Relaxed surfaces of Ti7MoN8 (Fm-3m)

Miller indices refer to the conventional cell with roughly a = 8.5 Å. A slab's termination, or an adsorbate's site, needn't be the most stable one. Unless it was free, the lattice is the bulk crystal's, which may come from another functional.

A (100) slab (2 Mo, 16 N and 14 Ti atoms), relaxed in r2SCAN with the first 16 atoms held:
32
Lattice="5.9989 0 0 0 5.9989 0 0 0 21.1067" pbc="T T F"
N 0 0 5.986
N 2.999 0 6.127
N 0 2.999 6.127
N 2.999 2.999 6.161
Ti 1.472 1.472 6.277
Ti 4.527 1.472 6.277
Ti 1.472 4.527 6.277
Ti 4.527 4.527 6.277
Mo 0 0 8.265
Ti 2.999 0 8.265
N 1.531 1.531 8.265
N 4.468 1.531 8.265
Ti 0 2.999 8.265
Ti 2.999 2.999 8.265
N 1.531 4.468 8.265
N 4.468 4.468 8.265
N 2.999 2.999 10.301
N 0 0 10.45
N 2.999 0 10.424
Ti 1.529 1.529 10.412
Ti 4.47 1.529 10.412
N 0 2.999 10.424
Ti 1.529 4.47 10.412
Ti 4.47 4.47 10.412
Ti 0 0 12.427
Ti 2.999 0 12.408
Ti 0 2.999 12.408
Mo 2.999 2.999 12.351
N 1.469 1.469 12.577
N 4.53 1.469 12.577
N 1.469 4.53 12.577
N 4.53 4.53 12.577

A (100) slab (3 Mo, 24 N and 21 Ti atoms), relaxed in r2SCAN with the first 16 atoms held:
48
Lattice="5.9989 0 0 0 5.9989 0 0 0 25.3485" pbc="T T F"
N 2.999 0 11.636
Ti 1.5 1.5 11.636
Ti 4.499 1.5 11.636
N 0 2.999 11.636
N 2.999 2.999 11.592
Ti 1.5 4.499 11.636
Ti 4.499 4.499 11.636
N 0 0 11.68
Ti 0 0 13.757
Ti 2.999 0 13.757
N 1.469 1.469 13.757
N 4.53 1.469 13.757
Ti 0 2.999 13.757
Mo 2.999 2.999 13.757
N 1.469 4.53 13.757
N 4.53 4.53 13.757
N 0 0 7.158
N 2.999 0 7.372
N 0 2.999 7.372
N 2.999 2.999 7.4
Ti 1.474 1.474 7.513
Ti 4.525 1.474 7.513
Ti 1.474 4.525 7.513
Ti 4.525 4.525 7.513
Mo 0 0 9.382
Ti 2.999 0 9.544
N 1.525 1.525 9.5
N 4.474 1.525 9.5
Ti 0 2.999 9.544
N 1.525 4.474 9.5
N 4.474 4.474 9.5
Ti 2.999 2.999 9.561
N 0 0 15.787
N 2.999 0 15.892
Ti 1.477 1.477 15.897
Ti 4.522 1.477 15.897
N 0 2.999 15.892
Ti 1.477 4.522 15.897
Ti 4.522 4.522 15.897
N 2.999 2.999 15.95
Mo 0 0 17.828
Ti 2.999 0 17.893
Ti 0 2.999 17.893
Ti 2.999 2.999 17.912
N 1.526 1.526 18.074
N 4.473 1.526 18.074
N 1.526 4.473 18.074
N 4.473 4.473 18.074
